Relaxed structures from a DFT study of these cases:
- Cu in place of one Ru atom in the top plane of the Ru(0001) surface
- Cu in place of one Ru atom 2.1 Å below the Ru(0001) surface
- Cu in place of one Ru atom 4.2 Å below the Ru(0001) surface

They can include metastable forms, forms that only their symmetry keeps from distorting, and reference structures, such as a clean host or a free molecule. Many lattices were held, and may come from another functional. Learned potentials proposed many of the starting structures, and made any amorphous part.

A slab (1 Cu and 53 Ru atoms), relaxed in rev-vdW-DF2 with the first 18 atoms held:
54
Lattice="8.127 0 0 -4.0635 7.0382 0 0 0 24.2" pbc="T T F"
Ru 0 1.564 5.5
Ru 2.709 1.564 5.5
Ru 5.418 1.564 5.5
Ru -1.355 3.91 5.5
Ru 1.354 3.91 5.5
Ru 4.064 3.91 5.5
Ru -2.709 6.256 5.5
Ru 0 6.256 5.5
Ru 2.709 6.256 5.5
Ru 1.355 0.782 7.637
Ru 4.064 0.782 7.637
Ru 6.772 0.782 7.637
Ru 0 3.128 7.637
Ru 2.709 3.128 7.637
Ru 5.418 3.128 7.637
Ru -1.355 5.474 7.637
Ru 1.355 5.474 7.637
Ru 4.064 5.474 7.637
Ru 0.001 1.563 9.764
Ru 2.709 1.563 9.764
Ru 5.418 1.564 9.754
Ru -1.355 3.91 9.754
Ru 1.355 3.909 9.755
Ru 4.064 3.91 9.754
Ru -2.709 6.257 9.764
Ru -0.001 6.256 9.755
Ru 2.71 6.256 9.755
Ru 1.355 0.782 11.93
Ru 4.068 0.779 11.917
Ru 6.769 0.779 11.918
Ru 0 3.132 11.918
Ru 2.71 3.132 11.918
Ru 5.419 3.127 11.923
Ru -1.35 5.472 11.918
Ru 1.355 5.473 11.932
Ru 4.06 5.471 11.918
Ru 5.419 1.582 14.042
Ru -1.371 3.9 14.042
Ru 4.081 3.899 14.042
Ru 0 1.564 14.058
Ru 2.71 1.563 14.058
Ru 1.356 3.909 14.062
Ru -2.709 6.255 14.058
Ru 0.001 6.255 14.062
Ru 2.71 6.255 14.062
Ru 4.053 0.748 16.109
Ru 6.785 0.747 16.109
Ru 1.355 0.781 16.119
Ru 0.036 3.134 16.109
Ru 2.675 3.134 16.109
Ru -1.33 5.501 16.109
Ru 1.356 5.473 16.104
Ru 4.042 5.5 16.11
Cu 5.419 3.127 16.231

A slab (1 Cu and 53 Ru atoms), relaxed in rev-vdW-DF2 with the first 18 atoms held:
54
Lattice="8.127 0 0 -4.0635 7.0382 0 0 0 24.2" pbc="T T F"
Ru 0 1.564 5.5
Ru 2.709 1.564 5.5
Ru 5.418 1.564 5.5
Ru -1.355 3.91 5.5
Ru 1.354 3.91 5.5
Ru 4.064 3.91 5.5
Ru -2.709 6.256 5.5
Ru 0 6.256 5.5
Ru 2.709 6.256 5.5
Ru 1.355 0.782 7.637
Ru 4.064 0.782 7.637
Ru 6.772 0.782 7.637
Ru 0 3.128 7.637
Ru 2.709 3.128 7.637
Ru 5.418 3.128 7.637
Ru -1.355 5.474 7.637
Ru 1.355 5.474 7.637
Ru 4.064 5.474 7.637
Ru 0.003 1.563 9.752
Ru 2.706 1.563 9.752
Ru 5.418 1.564 9.775
Ru -1.355 3.913 9.752
Ru 1.354 3.911 9.76
Ru 4.063 3.913 9.752
Ru -2.709 6.256 9.753
Ru -0.003 6.255 9.752
Ru 2.711 6.254 9.752
Ru 1.354 0.78 11.921
Ru 4.063 0.783 11.898
Ru 6.772 0.783 11.897
Ru -0.002 3.129 11.921
Ru 2.709 3.129 11.921
Ru 5.417 3.129 11.898
Ru -1.358 5.477 11.921
Ru 1.353 5.476 11.921
Ru 4.065 5.476 11.921
Cu 5.416 1.566 14.021
Ru 0.018 1.566 14.059
Ru 2.688 1.566 14.06
Ru -1.346 3.929 14.06
Ru 1.352 3.912 14.062
Ru 4.052 3.928 14.06
Ru -0.012 6.241 14.06
Ru 2.717 6.24 14.059
Ru -2.711 6.258 14.071
Ru 1.351 0.788 16.132
Ru 4.054 0.78 16.109
Ru 6.777 0.78 16.107
Ru 0.01 3.138 16.109
Ru 2.694 3.137 16.11
Ru 5.416 3.139 16.109
Ru -1.353 5.474 16.133
Ru 1.352 5.462 16.11
Ru 4.057 5.475 16.132

A slab (1 Cu and 53 Ru atoms), relaxed in rev-vdW-DF2 with the first 18 atoms held:
54
Lattice="8.127 0 0 -4.0635 7.0382 0 0 0 24.2" pbc="T T F"
Ru 0 1.564 5.5
Ru 2.709 1.564 5.5
Ru 5.418 1.564 5.5
Ru -1.355 3.91 5.5
Ru 1.354 3.91 5.5
Ru 4.064 3.91 5.5
Ru -2.709 6.256 5.5
Ru 0 6.256 5.5
Ru 2.709 6.256 5.5
Ru 1.355 0.782 7.637
Ru 4.064 0.782 7.637
Ru 6.772 0.782 7.637
Ru 0 3.128 7.637
Ru 2.709 3.128 7.637
Ru 5.418 3.128 7.637
Ru -1.355 5.474 7.637
Ru 1.355 5.474 7.637
Ru 4.064 5.474 7.637
Ru 2.71 1.57 9.742
Ru 1.361 3.906 9.742
Ru 4.058 3.906 9.742
Ru 0.004 1.566 9.75
Ru 5.416 1.565 9.75
Ru -1.354 3.912 9.753
Ru -2.706 6.255 9.753
Ru -0.002 6.254 9.753
Ru 2.709 6.252 9.75
Ru 1.34 0.76 11.92
Ru 4.081 0.76 11.919
Ru 6.774 0.781 11.918
Ru -0.025 3.125 11.92
Cu 2.71 3.128 11.894
Ru 5.446 3.125 11.919
Ru -1.353 5.474 11.923
Ru 1.345 5.498 11.92
Ru 4.076 5.498 11.919
Ru 0.002 1.563 14.054
Ru 2.712 1.579 14.067
Ru 5.421 1.563 14.055
Ru -1.352 3.912 14.058
Ru 1.371 3.902 14.067
Ru 4.052 3.901 14.067
Ru -2.704 6.254 14.057
Ru 0 6.254 14.058
Ru 2.712 6.256 14.054
Ru 1.364 0.782 16.109
Ru 4.059 0.782 16.11
Ru 6.775 0.781 16.108
Ru 0.007 3.133 16.109
Ru 2.711 3.127 16.114
Ru 5.416 3.133 16.11
Ru -1.352 5.473 16.109
Ru 1.354 5.467 16.109
Ru 4.069 5.467 16.109
